Relaxed structures from a DFT study of Sn on Si's site at the perfect 60° dislocation in Si (Fd-3m)

They can include metastable forms and reference structures, such as a clean host or a free molecule. Learned potentials proposed many of the starting structures, and made any amorphous part.

The defect in the dipole's cell (Si575Sn, charge +2), relaxed in r2SCAN:
576
Lattice="18.2425 -18.9558 -1.0481 21.6862 18.9558 0.6063 0 0 15.3992" pbc="T T T"
Si 23.815 -0.401 -0.176
Si 25.944 0.472 -0.17
Si 17.624 -2.76 -0.065
Si 19.821 -16.2 0.008
Si 22.105 -15.403 0.02
Si 20.046 -6.724 0.048
Si 22.258 -5.928 0.048
Si 15.471 -3.596 0.001
Si 22.083 -3.562 -0.027
Si 24.286 -2.742 -0.002
Si 15.474 -15.432 0.059
Si 15.632 -13.081 0.132
Si 22.272 -13.034 0.07
Si 17.838 -12.252 0.085
Si 24.546 -12.272 0.111
Si 17.888 -9.891 0.104
Si 24.593 -9.878 0.108
Si 20.099 -9.089 0.079
Si 13.498 -6.831 0.141
Si 26.841 -6.654 0.123
Si 15.642 -5.949 0.081
Si 11.298 -3.173 0.138
Si 13.539 -9.149 0.17
Si 26.85 -9.079 0.168
Si 29.093 -5.763 0.185
Si 29.085 -3.303 0.171
Si 11.339 -9.879 0.342
Si 31.542 -2.633 0.35
Si 10.892 -0.926 0.327
Si 32.233 -0.325 0.446
Si 9.128 -6.137 0.478
Si 38.801 -0.423 0.513
Si 34.506 0.398 0.515
Si 6.913 -6.782 0.606
Si 9.145 -3.854 0.592
Si 34.942 2.733 0.724
Si 4.996 -2.743 0.757
Si 30.791 3.846 0.889
Si 33.022 6.772 0.875
Si 5.436 -0.408 0.968
Si 7.709 0.313 1.037
Si 1.148 0.412 0.972
Si 30.807 6.129 1.003
Si 8.399 2.621 1.133
Si 28.597 9.87 1.139
Si 29.049 0.911 1.152
Si 28.639 3.159 1.342
Si 10.842 3.289 1.342
Si 10.841 5.741 1.298
Si 26.438 6.82 1.341
Si 13.092 9.043 1.324
Si 26.397 9.138 1.312
Si 24.303 13.069 1.35
Si 17.675 5.911 1.437
Si 24.291 5.946 1.407
Si 13.097 6.623 1.366
Si 19.887 6.708 1.437
Si 19.836 9.072 1.404
Si 15.345 9.856 1.377
Si 22.046 9.879 1.379
Si 22.097 12.239 1.397
Si 15.394 12.251 1.374
Si 17.669 13.017 1.414
Si 24.465 15.42 1.423
Si 15.621 2.725 1.497
Si 17.831 3.546 1.519
Si 24.455 3.597 1.491
Si 17.856 15.386 1.474
Si 20.134 16.187 1.48
Si 22.307 2.748 1.551
Si 13.974 -0.453 1.671
Si 20.534 -0.412 1.73
Si 16.114 0.389 1.662
Si 22.712 0.405 1.74
Si 27.184 -0.291 1.76
Si 18.751 -15.4 1.942
Si 18.744 -3.569 1.88
Si 25.538 -3.5 1.944
Si 14.372 -2.803 1.918
Si 20.927 -2.761 1.873
Si 16.515 -16.237 1.965
Si 18.926 -13.039 2
Si 21.165 -12.239 1.995
Si 21.218 -9.871 2.004
Si 16.794 -9.098 2.033
Si 23.457 -9.083 2.022
Si 16.736 -6.744 2.008
Si 23.418 -6.702 1.984
Si 18.921 -5.93 1.964
Si 25.653 -5.886 2.023
Si 12.359 -3.906 2.044
Si 27.782 -2.609 2.019
Si 14.571 -12.261 2.063
Si 14.609 -9.924 2.093
Si 27.974 -9.924 2.112
Si 30.229 -6.622 2.135
Si 12.435 -6.187 2.117
Si 32.519 -5.883 2.244
Si 10.235 -9.159 2.303
Si 32.642 -3.496 2.283
Si 34.992 -2.763 2.346
Si 31.17 0.709 2.266
Si 10.229 -6.861 2.366
Si 35.502 -0.431 2.437
Si 8.129 -2.946 2.549
Si 37.769 0.38 2.453
Si 5.865 -5.961 2.552
Si 5.944 -3.637 2.654
Si 33.949 3.616 2.664
Si 10.847 -0.893 2.772
Si 31.746 2.936 2.758
Si 34.052 5.945 2.773
Si 2.193 -0.396 2.899
Si 4.479 0.407 2.935
Si 8.57 -0.664 2.958
Si 4.953 2.744 2.994
Si 29.715 6.832 2.975
Si 29.696 9.133 3.038
Si 7.299 3.466 3.059
Si 7.419 5.857 3.093
Si 27.55 6.049 3.248
Si 9.709 6.598 3.198
Si 11.963 9.898 3.221
Si 25.308 9.936 3.229
Si 12.148 2.625 3.322
Si 14.287 5.871 3.31
Si 16.521 6.688 3.349
Si 23.187 6.735 3.326
Si 16.483 9.069 3.312
Si 23.134 9.088 3.299
Si 18.721 9.856 3.329
Si 18.775 12.225 3.338
Si 25.346 12.262 3.263
Si 21.015 13.028 3.332
Si 25.558 2.8 3.426
Si 14.397 3.49 3.387
Si 27.649 3.725 3.373
Si 21.004 5.917 3.369
Si 21.202 15.389 3.395
Si 23.442 16.221 3.375
Si 12.691 0.308 3.501
Si 18.99 2.748 3.467
Si 21.175 3.557 3.454
Si 17.217 -0.423 3.629
Si 19.382 0.4 3.624
Si 23.925 -0.39 3.684
Si 26.093 0.491 3.686
Si 15.477 -3.601 3.846
Si 22.102 -3.555 3.813
Si 17.625 -2.766 3.791
Si 24.32 -2.74 3.837
Si 19.819 -16.196 3.858
Si 15.458 -15.432 3.895
Si 22.101 -15.395 3.869
Si 22.27 -13.029 3.919
Si 17.837 -12.253 3.932
Si 20.1 -9.087 3.927
Si 20.049 -6.721 3.894
Si 15.64 -5.956 3.936
Si 22.262 -5.924 3.895
Si 11.22 -2.993 3.851
Si 15.626 -13.077 3.97
Si 24.544 -12.267 3.958
Si 17.887 -9.891 3.952
Si 24.592 -9.875 3.955
Si 13.542 -9.182 4.049
Si 26.849 -9.078 4.016
Si 13.51 -6.872 4.046
Si 26.839 -6.653 3.969
Si 29.09 -5.765 4.031
Si 29.079 -3.315 3.979
Si 11.335 -9.904 4.197
Si 31.507 -2.642 4.189
Si 32.06 -0.306 4.207
Si 9.137 -6.092 4.316
Si 34.403 0.407 4.324
Si 6.923 -6.755 4.448
Si 9.137 -3.795 4.418
Si 38.807 -0.429 4.365
Si 5.024 -2.745 4.623
Si 34.917 2.733 4.557
Si 33.011 6.745 4.733
Si 1.133 0.418 4.815
Si 30.798 3.786 4.763
Si 5.54 -0.42 4.857
Si 30.797 6.082 4.865
Si 7.881 0.293 4.974
Si 8.434 2.628 4.993
Si 28.599 9.894 4.984
Si 26.426 6.859 5.136
Si 26.394 9.17 5.132
Si 10.857 3.299 5.2
Si 10.848 5.748 5.15
Si 24.293 5.95 5.245
Si 13.098 6.634 5.212
Si 13.089 9.059 5.166
Si 15.345 9.858 5.227
Si 22.048 9.878 5.232
Si 22.1 12.239 5.25
Si 15.392 12.252 5.225
Si 24.31 13.064 5.211
Si 15.612 2.721 5.344
Si 28.716 2.98 5.33
Si 24.447 3.598 5.331
Si 17.673 5.907 5.288
Si 19.887 6.704 5.29
Si 19.837 9.07 5.256
Si 17.667 13.014 5.263
Si 17.839 15.381 5.313
Si 24.485 15.419 5.285
Si 20.122 16.185 5.322
Si 22.3 2.753 5.391
Si 17.827 3.539 5.37
Si 13.841 -0.5 5.495
Si 16.011 0.374 5.498
Si 22.711 0.409 5.549
Si 20.545 -0.413 5.556
Si 18.749 -3.572 5.727
Si 20.931 -2.762 5.711
Si 27.244 -0.319 5.678
Si 16.501 -16.233 5.808
Si 18.744 -15.403 5.79
Si 21.163 -12.242 5.846
Si 23.415 -6.707 5.834
Si 18.93 -5.931 5.814
Si 12.286 -3.738 5.808
Si 25.534 -3.51 5.793
Si 14.374 -2.808 5.758
Si 27.785 -2.641 5.84
Si 18.922 -13.041 5.85
Si 14.589 -12.274 5.918
Si 21.216 -9.873 5.855
Si 16.8 -9.096 5.883
Si 23.455 -9.087 5.872
Si 16.745 -6.741 5.858
Si 12.387 -6.061 5.933
Si 25.65 -5.893 5.873
Si 14.627 -9.948 5.953
Si 27.975 -9.919 5.96
Si 30.228 -6.616 5.986
Si 10.239 -9.141 6.143
Si 32.518 -5.872 6.091
Si 32.641 -3.481 6.126
Si 10.221 -6.84 6.206
Si 34.99 -2.758 6.188
Si 35.463 -0.419 6.247
Si 31.368 0.653 6.222
Si 37.749 0.384 6.283
Si 5.883 -5.957 6.408
Si 8.19 -2.946 6.423
Si 29.09 0.88 6.408
Si 5.988 -3.628 6.518
Si 33.992 3.625 6.526
Si 31.806 2.936 6.631
Si 34.069 5.95 6.629
Si 2.174 -0.392 6.726
Si 4.441 0.418 6.744
Si 4.952 2.75 6.835
Si 29.707 6.853 6.814
Si 8.771 -0.722 6.915
Si 7.299 3.481 6.899
Si 7.418 5.867 6.937
Si 29.7 9.151 6.878
Si 9.708 6.604 7.046
Si 27.577 3.894 7.137
Si 27.502 6.176 7.064
Si 11.964 9.903 7.071
Si 25.326 9.911 7.089
Si 25.363 12.248 7.118
Si 12.151 2.594 7.18
Si 14.394 3.48 7.237
Si 14.284 5.862 7.156
Si 21.014 5.914 7.22
Si 16.517 6.684 7.198
Si 23.199 6.731 7.176
Si 16.481 9.065 7.16
Si 23.141 9.085 7.15
Si 18.719 9.853 7.177
Si 18.773 12.222 7.186
Si 21.011 13.026 7.18
Si 21.196 15.386 7.234
Si 23.429 16.225 7.212
Si 18.996 2.746 7.316
Si 25.553 2.809 7.256
Si 21.183 3.553 7.306
Si 17.219 -0.419 7.445
Si 12.753 0.282 7.423
Si 23.812 -0.401 7.515
Si 19.397 0.399 7.455
Si 25.943 0.467 7.488
Si 17.624 -2.761 7.634
Si 19.821 -16.2 7.706
Si 22.106 -15.403 7.719
Si 20.047 -6.724 7.747
Si 22.258 -5.929 7.746
Si 15.471 -3.596 7.701
Si 22.084 -3.563 7.655
Si 24.287 -2.743 7.67
Si 15.474 -15.432 7.758
Si 15.632 -13.081 7.831
Si 22.272 -13.034 7.769
Si 17.838 -12.252 7.784
Si 24.547 -12.272 7.81
Si 17.888 -9.891 7.803
Si 24.593 -9.878 7.807
Si 20.099 -9.089 7.778
Si 13.498 -6.831 7.841
Si 26.841 -6.654 7.819
Si 15.642 -5.949 7.781
Si 29.084 -3.302 7.805
Si 11.298 -3.173 7.839
Si 13.539 -9.149 7.87
Si 26.85 -9.079 7.867
Si 29.093 -5.762 7.887
Si 11.339 -9.878 8.041
Si 10.892 -0.926 8.028
Si 31.54 -2.632 8.052
Si 32.231 -0.323 8.143
Si 9.128 -6.137 8.178
Si 38.803 -0.423 8.206
Si 34.505 0.398 8.214
Si 6.913 -6.782 8.306
Si 9.144 -3.854 8.293
Si 34.941 2.733 8.423
Si 4.997 -2.743 8.457
Si 30.792 3.848 8.588
Si 33.023 6.773 8.574
Si 5.437 -0.408 8.666
Si 7.71 0.313 8.736
Si 1.149 0.412 8.668
Si 30.807 6.131 8.702
Si 8.399 2.621 8.832
Si 28.597 9.87 8.839
Si 29.044 0.914 8.855
Si 28.641 3.162 9.043
Si 10.842 3.289 9.04
Si 10.841 5.74 8.994
Si 26.439 6.82 9.041
Si 13.094 9.042 9.005
Si 26.397 9.137 9.012
Si 24.303 13.069 9.049
Si 17.676 5.911 9.135
Si 24.295 5.939 9.104
Si 13.097 6.622 9.056
Si 19.889 6.707 9.136
Si 19.836 9.072 9.103
Si 15.345 9.856 9.074
Si 22.047 9.878 9.078
Si 22.097 12.238 9.096
Si 15.394 12.253 9.071
Si 17.669 13.017 9.11
Si 17.858 15.386 9.15
Si 24.465 15.42 9.121
Si 15.622 2.724 9.196
Si 22.309 2.748 9.248
Si 17.832 3.545 9.218
Si 24.461 3.586 9.184
Si 20.136 16.188 9.166
Si 13.975 -0.453 9.371
Si 20.535 -0.413 9.427
Si 27.147 -0.252 9.427
Si 16.116 0.388 9.362
Si 22.713 0.405 9.435
Si 18.754 -15.4 9.64
Si 18.75 -3.568 9.577
Si 25.501 -3.503 9.619
Si 14.374 -2.803 9.618
Si 20.936 -2.761 9.566
Si 27.691 -2.554 9.566
Si 16.519 -16.236 9.663
Si 18.927 -13.039 9.699
Si 21.166 -12.24 9.694
Si 21.218 -9.871 9.704
Si 16.795 -9.098 9.732
Si 23.456 -9.085 9.721
Si 16.737 -6.743 9.708
Si 23.418 -6.704 9.684
Si 18.923 -5.929 9.664
Si 25.654 -5.89 9.72
Si 12.36 -3.906 9.745
Si 14.572 -12.261 9.762
Si 14.61 -9.924 9.792
Si 27.975 -9.93 9.809
Si 30.242 -6.66 9.819
Si 12.436 -6.187 9.817
Si 32.525 -5.886 9.945
Si 10.236 -9.159 10.003
Si 32.691 -3.497 9.962
Si 35.024 -2.765 10.03
Si 31.172 0.708 9.967
Si 10.229 -6.861 10.066
Si 35.514 -0.429 10.131
Si 37.777 0.381 10.148
Si 8.128 -2.946 10.249
Si 5.865 -5.961 10.252
Si 5.943 -3.636 10.354
Si 33.949 3.616 10.364
Si 10.847 -0.893 10.473
Si 31.744 2.938 10.457
Si 34.052 5.946 10.473
Si 2.192 -0.396 10.596
Si 4.478 0.406 10.634
Si 8.569 -0.664 10.658
Si 4.952 2.743 10.693
Si 29.715 6.832 10.675
Si 29.696 9.133 10.738
Si 7.298 3.464 10.758
Si 7.418 5.854 10.792
Si 27.55 6.049 10.949
Si 9.708 6.593 10.896
Si 11.972 9.875 10.907
Si 25.308 9.936 10.928
Si 12.148 2.625 11.021
Si 14.287 5.873 11.006
Si 16.521 6.688 11.047
Si 23.19 6.73 11.025
Si 16.483 9.068 11.009
Si 23.135 9.085 10.998
Si 18.721 9.856 11.027
Si 18.776 12.226 11.035
Si 25.345 12.262 10.962
Si 21.015 13.028 11.03
Si 25.559 2.799 11.129
Si 14.397 3.491 11.085
Si 27.65 3.725 11.074
Si 21.006 5.916 11.069
Si 21.198 15.39 11.089
Si 23.439 16.221 11.071
Si 12.692 0.308 11.201
Si 18.992 2.747 11.166
Si 21.178 3.557 11.153
Si 17.22 -0.422 11.329
Si 19.386 0.399 11.324
Si 23.916 -0.39 11.384
Si 26.083 0.489 11.389
Si 15.482 -3.601 11.545
Si 22.103 -3.555 11.514
Si 17.631 -2.766 11.49
Si 24.319 -2.738 11.536
Si 19.818 -16.198 11.558
Si 15.471 -15.424 11.594
Si 22.099 -15.399 11.568
Si 22.266 -13.034 11.618
Si 17.841 -12.25 11.631
Si 20.102 -9.086 11.627
Si 20.05 -6.72 11.594
Si 15.641 -5.955 11.636
Si 22.264 -5.924 11.595
Si 11.22 -2.993 11.551
Si 15.631 -13.071 11.669
Si 24.538 -12.278 11.657
Si 17.889 -9.889 11.652
Si 24.583 -9.889 11.655
Si 13.543 -9.182 11.748
Si 26.836 -9.102 11.715
Si 13.511 -6.872 11.746
Si 26.824 -6.688 11.669
Si 29.095 -5.911 11.735
Sn 29.115 -3.274 11.665
Si 11.336 -9.903 11.897
Si 31.69 -2.593 11.899
Si 32.119 -0.262 11.908
Si 9.137 -6.092 12.016
Si 34.441 0.431 12.025
Si 6.923 -6.755 12.148
Si 9.137 -3.795 12.117
Si 38.809 -0.429 12.064
Si 5.02 -2.744 12.323
Si 34.933 2.749 12.258
Si 33.012 6.745 12.433
Si 1.134 0.416 12.514
Si 30.797 3.787 12.464
Si 5.537 -0.42 12.557
Si 30.798 6.083 12.565
Si 7.879 0.293 12.674
Si 8.433 2.628 12.693
Si 28.599 9.894 12.683
Si 10.847 5.746 12.85
Si 26.426 6.86 12.836
Si 26.393 9.17 12.832
Si 10.857 3.298 12.9
Si 24.294 5.948 12.947
Si 13.1 6.63 12.911
Si 13.092 9.052 12.865
Si 15.347 9.854 12.926
Si 22.048 9.878 12.93
Si 15.399 12.247 12.924
Si 22.099 12.24 12.949
Si 24.309 13.065 12.91
Si 15.611 2.724 13.044
Si 28.716 2.98 13.03
Si 24.449 3.594 13.038
Si 17.672 5.907 12.988
Si 19.886 6.704 12.989
Si 19.836 9.071 12.955
Si 17.671 13.013 12.963
Si 17.848 15.379 13.012
Si 24.479 15.42 12.984
Si 20.127 16.184 13.022
Si 22.301 2.753 13.092
Si 17.828 3.539 13.069
Si 13.842 -0.5 13.195
Si 16.011 0.376 13.198
Si 20.547 -0.413 13.26
Si 22.712 0.41 13.255
Si 18.754 -3.571 13.429
Si 20.938 -2.761 13.417
Si 27.215 -0.29 13.41
Si 16.504 -16.232 13.509
Si 18.746 -15.403 13.491
Si 21.163 -12.243 13.546
Si 23.415 -6.708 13.535
Si 18.93 -5.93 13.514
Si 12.287 -3.737 13.507
Si 25.501 -3.513 13.516
Si 14.376 -2.807 13.456
Si 18.922 -13.041 13.55
Si 14.59 -12.274 13.618
Si 21.215 -9.874 13.555
Si 16.8 -9.096 13.583
Si 23.454 -9.09 13.572
Si 16.745 -6.74 13.558
Si 12.387 -6.061 13.633
Si 25.651 -5.898 13.575
Si 14.627 -9.948 13.653
Si 27.974 -9.925 13.663
Si 30.241 -6.653 13.702
Si 27.696 -2.59 13.688
Si 10.239 -9.141 13.842
Si 32.525 -5.878 13.789
Si 10.221 -6.84 13.905
Si 32.693 -3.485 13.85
Si 35.021 -2.759 13.903
Si 31.374 0.653 13.923
Si 35.475 -0.417 13.951
Si 37.757 0.385 13.986
Si 5.882 -5.956 14.107
Si 8.189 -2.946 14.123
Si 29.093 0.878 14.104
Si 5.986 -3.627 14.217
Si 33.994 3.626 14.227
Si 31.806 2.937 14.332
Si 34.069 5.951 14.329
Si 2.172 -0.392 14.428
Si 4.439 0.417 14.444
Si 4.95 2.748 14.535
Si 29.707 6.853 14.515
Si 8.77 -0.721 14.615
Si 7.297 3.479 14.599
Si 7.417 5.864 14.638
Si 29.7 9.151 14.578
Si 9.707 6.6 14.747
Si 27.574 3.894 14.838
Si 27.502 6.175 14.764
Si 23.14 9.087 14.849
Si 11.972 9.88 14.783
Si 25.325 9.912 14.789
Si 25.363 12.249 14.818
Si 12.151 2.594 14.88
Si 14.393 3.482 14.938
Si 14.283 5.866 14.86
Si 21.013 5.915 14.92
Si 16.517 6.684 14.899
Si 23.198 6.733 14.876
Si 16.48 9.064 14.861
Si 18.718 9.854 14.878
Si 18.773 12.223 14.888
Si 21.01 13.026 14.881
Si 21.191 15.387 14.939
Si 23.425 16.225 14.915
Si 18.995 2.747 15.016
Si 25.549 2.812 14.974
Si 21.182 3.554 15.007
Si 17.218 -0.418 15.145
Si 12.753 0.283 15.123
Si 19.397 0.399 15.156
